Relaxed surfaces of ZrSiS (P4/nmm)

Miller indices refer to the conventional cell with roughly a = 3.5 Å, c = 8.1 Å. A slab's termination, or an adsorbate's site, needn't be the most stable one. Unless it was free, the lattice is the bulk crystal's, which may come from another functional.

A (001) slab (2 S, 2 Si and 2 Zr atoms), relaxed in RPBE:
6
Lattice="3.5727 0 0 0 3.5727 0 0 0 21.1888" pbc="T T F"
S 2.68 2.68 7.424
Zr 0.893 0.893 8.41
Si 2.68 0.893 10.594
Si 0.893 2.68 10.594
Zr 2.68 2.68 12.779
S 0.893 0.893 13.765

A (001) slab with H added as an adsorbate (1 H, 4 S, 4 Si and 4 Zr atoms), relaxed in RPBE with the first 8 atoms held:
13
Lattice="3.5727 3.5727 0 -3.5727 3.5727 0 0 0 21.1888" pbc="T T F"
S -0.893 2.68 6.174
S 2.68 2.68 6.174
Zr 0.893 0.893 7.16
Zr 0.893 4.466 7.16
Si -0.893 0.893 9.344
Si -2.68 2.68 9.344
Si 0.893 2.68 9.344
Si -0.893 4.466 9.344
H -0.874 0.893 10.929
Zr -0.884 2.745 11.575
Zr -0.884 6.187 11.575
S -2.637 4.466 12.65
S 0.876 4.466 12.646

A (001) slab with H added as an adsorbate (1 H, 4 S, 4 Si and 4 Zr atoms), relaxed in RPBE with the first 8 atoms held:
13
Lattice="3.5727 3.5727 0 -3.5727 3.5727 0 0 0 21.1888" pbc="T T F"
S -0.893 2.68 6.174
S 2.68 2.68 6.174
Zr 0.893 0.893 7.16
Zr 0.893 4.466 7.16
Si -0.893 0.893 9.344
Si -2.68 2.68 9.344
Si 0.893 2.68 9.344
Si -0.893 4.466 9.344
Zr -0.893 2.68 11.478
Zr 2.68 2.68 11.478
S 0.893 0.893 12.569
S 0.893 4.466 12.583
H 0.893 0.893 13.937

A (001) slab with N added as an adsorbate (1 N, 4 S, 4 Si and 4 Zr atoms), relaxed in RPBE with the first 8 atoms held:
13
Lattice="3.5727 3.5727 0 -3.5727 3.5727 0 0 0 21.1888" pbc="T T F"
S -0.893 2.68 6.174
S 2.68 2.68 6.174
Zr 0.893 0.893 7.16
Zr 0.893 4.466 7.16
Si -0.893 0.893 9.344
Si -2.68 2.68 9.344
Si 0.893 2.68 9.344
Si -0.893 4.466 9.344
Zr -0.812 2.724 11.615
Zr 2.598 2.724 11.615
N 0.893 3.669 12.475
S -2.68 4.429 12.52
S 0.893 5.234 13.123

A (001) slab (4 S, 4 Si and 4 Zr atoms), relaxed in RPBE with the first 8 atoms held:
12
Lattice="3.5727 3.5727 0 -3.5727 3.5727 0 0 0 21.1888" pbc="T T F"
S -0.893 2.68 6.174
S 2.68 2.68 6.174
Zr 0.893 0.893 7.16
Zr 0.893 4.466 7.16
Si -0.893 0.893 9.344
Si -2.68 2.68 9.344
Si 0.893 2.68 9.344
Si -0.893 4.466 9.344
Zr -0.893 2.68 11.531
Zr 2.68 2.68 11.531
S 0.893 0.893 12.529
S 0.893 4.465 12.528
